Relaxed structures from a DFT study of a free-standing (111) film of 5 cation layers cut from polar orthorhombic (Pca21) ZrO2; polar axis c, with 3 H2O taken up on each face per 46 Å² cell

They can include metastable forms, forms that only their symmetry keeps from distorting, and reference structures, such as a clean host or a free molecule. Many lattices were held, and may come from another functional. Learned potentials proposed many of the starting structures, and made any amorphous part.

A film (12 H, 46 O and 20 Zr atoms), relaxed in r2SCAN+rVV10:
78
Lattice="7.1749 0 0 3.5716 6.3778 0 0 0 31.4" pbc="T T F"
H 3.59 5.23 6.991
H 2.379 3.371 7.449
O 3.65 4.437 7.533
H 7.966 3.313 7.557
H 5.831 4.272 7.611
O 1.603 2.791 7.701
H 8.481 5.944 7.898
O 6.616 4.715 7.967
H 5.358 6.119 8.187
O 1.128 0.152 8.783
O 8.811 5.998 8.803
O 3.712 2.553 9.276
Zr 3.531 4.799 9.599
O 6.985 2.518 9.728
Zr 1.874 1.806 9.825
Zr 5.29 1.478 10.04
Zr 7.172 4.664 9.982
O 9.046 3.877 10.5
O 3.411 0.289 10.577
O 5.205 4.422 10.63
O 6.566 0.032 10.937
O 1.597 1.584 11.85
O 4.794 2.019 11.9
O 7.216 4.58 12.19
Zr 3.466 0.474 12.742
Zr 5.39 3.755 12.848
O 3.407 4.481 12.799
Zr 7.146 0.275 12.937
Zr 8.858 3.439 12.926
O 5.404 5.844 13.511
O 5.194 0.013 13.636
O 6.973 2.292 13.551
O 2.948 2.066 13.975
O 8.325 4.03 14.818
O 5.161 3.559 14.876
O 7.207 0.204 15.17
Zr 7.049 2.472 15.7
O 3.393 0.109 15.769
Zr 8.955 5.726 15.832
Zr 5.234 5.439 15.923
Zr 3.573 2.293 15.968
O 5.415 1.456 16.503
O 3.353 4.295 16.55
O 1.593 2.023 16.623
O 6.542 4.078 16.949
O 4.679 6.032 17.806
O 8.756 5.569 17.881
O 3.616 2.231 18.16
O 6.961 2.105 18.742
Zr 3.439 4.487 18.748
Zr 1.777 1.364 18.765
Zr 5.24 1.073 18.916
Zr 7.138 4.274 18.934
O 6.892 6.302 19.434
O 8.965 3.442 19.472
O 5.182 4.016 19.616
O 10.078 6.086 20.019
O 1.58 1.178 20.816
O 4.633 1.658 20.788
O 7.225 4.302 21.164
Zr 3.342 0.089 21.564
O 3.291 4.068 21.712
Zr 5.342 3.375 21.818
Zr 8.763 3.002 21.881
Zr 10.662 6.318 22.005
O 5.316 5.468 22.332
O 6.88 1.966 22.385
O 8.631 6.171 22.707
O 2.773 1.575 22.991
H 8.467 5.364 23.287
H 3.449 2.031 23.543
O 4.84 3.105 23.822
O 8.512 3.896 23.785
H 4.245 4.84 24.233
O 3.527 5.508 24.205
H 5.461 2.516 24.262
H 7.89 3.515 24.409
H 9.91 4.948 24.356

A film (12 H, 46 O and 20 Zr atoms), relaxed in r2SCAN+rVV10:
78
Lattice="7.1749 0 0 3.5716 6.3778 0 0 0 31.2" pbc="T T F"
H 4.143 4.14 6.976
H 6.439 5.18 7.232
H 2.248 3.361 7.281
O 3.367 4.603 7.316
H 7.86 3.197 7.406
O 1.53 2.696 7.497
H 8.859 5.917 7.646
H 0.893 0.269 7.672
O 6.589 4.399 7.771
O 1.164 0.146 8.588
O 8.798 6.027 8.602
O 3.735 2.581 9.064
Zr 3.528 4.805 9.408
Zr 1.899 1.818 9.643
O 6.992 2.518 9.598
Zr 7.152 4.675 9.758
Zr 5.3 1.484 9.851
O 9.041 3.882 10.27
O 3.415 0.296 10.37
O 5.199 4.477 10.459
O 6.546 0.027 10.771
O 1.612 1.584 11.66
O 4.773 2.037 11.702
O 7.229 4.588 11.994
Zr 3.472 0.473 12.548
O 3.405 4.479 12.617
Zr 8.857 3.44 12.744
Zr 5.399 3.761 12.656
Zr 7.15 0.273 12.753
O 5.411 5.843 13.325
O 6.974 2.293 13.354
O 5.195 0.028 13.456
O 2.942 2.058 13.793
O 8.321 4.033 14.629
O 5.163 3.556 14.684
O 7.211 0.205 14.984
Zr 7.048 2.47 15.512
O 3.393 0.106 15.591
Zr 8.957 5.727 15.646
Zr 5.236 5.435 15.736
Zr 3.572 2.29 15.779
O 5.417 1.454 16.317
O 1.592 2.027 16.438
O 3.353 4.293 16.359
O 6.539 4.072 16.764
O 4.677 6.03 17.618
O 8.756 5.566 17.693
O 3.617 2.228 17.973
Zr 1.776 1.362 18.578
O 6.961 2.102 18.558
Zr 3.438 4.484 18.559
Zr 5.239 1.069 18.73
Zr 7.138 4.271 18.749
O 6.892 6.298 19.247
O 8.965 3.439 19.284
O 5.181 4.014 19.429
O 10.077 6.081 19.831
O 1.579 1.174 20.63
O 4.633 1.654 20.601
O 7.225 4.297 20.977
Zr 3.342 0.085 21.377
O 3.289 4.064 21.526
Zr 5.341 3.371 21.629
Zr 8.762 2.997 21.698
Zr 10.661 6.314 21.816
O 5.315 5.464 22.143
O 6.879 1.961 22.197
O 8.63 6.168 22.52
O 2.774 1.57 22.804
H 8.467 5.361 23.1
H 3.45 2.025 23.355
O 4.841 3.101 23.632
O 8.51 3.892 23.6
H 4.245 4.836 24.044
O 3.528 5.505 24.018
H 5.462 2.511 24.071
H 7.887 3.514 24.224
H 9.911 4.945 24.17

A film (12 H, 46 O and 20 Zr atoms), relaxed in r2SCAN+rVV10:
78
Lattice="7.1749 0 0 3.5716 6.3778 0 0 0 31.5" pbc="T T F"
H 3.59 5.24 7.008
H 2.378 3.378 7.466
H 7.967 3.322 7.576
H 5.835 4.283 7.626
O 3.65 4.448 7.55
O 1.603 2.799 7.719
H 8.482 5.956 7.916
O 6.62 4.724 7.984
H 5.358 6.133 8.202
O 1.13 0.162 8.801
O 8.813 6.01 8.82
O 3.713 2.562 9.294
Zr 3.532 4.809 9.614
O 6.985 2.528 9.747
Zr 1.875 1.817 9.844
Zr 7.171 4.674 10
Zr 5.291 1.488 10.06
O 9.046 3.888 10.516
O 3.412 0.299 10.596
O 5.206 4.431 10.648
O 6.569 0.043 10.956
O 1.6 1.594 11.869
O 4.793 2.029 11.921
O 7.217 4.589 12.209
Zr 3.467 0.482 12.76
O 3.407 4.489 12.819
Zr 8.857 3.448 12.948
Zr 5.391 3.763 12.868
Zr 7.148 0.285 12.956
O 5.405 5.851 13.53
O 6.975 2.3 13.57
O 5.196 0.022 13.655
O 2.946 2.073 13.996
O 8.321 4.04 14.84
O 5.163 3.564 14.895
O 7.211 0.213 15.191
Zr 7.05 2.479 15.725
O 3.394 0.114 15.784
Zr 5.239 5.443 15.943
Zr 8.958 5.736 15.851
Zr 3.571 2.291 15.986
O 5.416 1.461 16.529
O 3.355 4.3 16.559
O 1.593 2.034 16.653
O 6.531 4.078 16.981
O 4.683 6.039 17.826
O 8.751 5.567 17.896
O 3.615 2.236 18.179
Zr 3.44 4.482 18.735
Zr 1.781 1.363 18.809
O 6.962 2.106 18.788
Zr 5.23 1.077 18.951
Zr 7.138 4.276 18.972
O 8.978 3.444 19.513
O 6.9 6.3 19.46
O 5.164 4.028 19.657
O 10.079 6.082 20.01
O 4.58 1.661 20.823
O 1.622 1.156 20.862
O 7.241 4.343 21.181
Zr 3.38 0.073 21.618
O 3.268 4.106 21.84
Zr 8.746 3.008 21.924
Zr 5.341 3.384 21.865
Zr 10.685 6.309 21.968
O 6.847 1.978 22.208
O 5.321 5.469 22.397
O 8.703 6.149 22.786
O 2.768 1.545 23.093
H 8.561 5.322 23.355
H 3.491 1.962 23.611
O 8.301 3.812 23.773
O 5.017 3.042 23.866
H 7.45 3.634 24.19
O 0.309 0.323 24.283
H 1.197 0.728 24.27
H 4.534 3.734 24.332
H 6.865 1.038 24.492
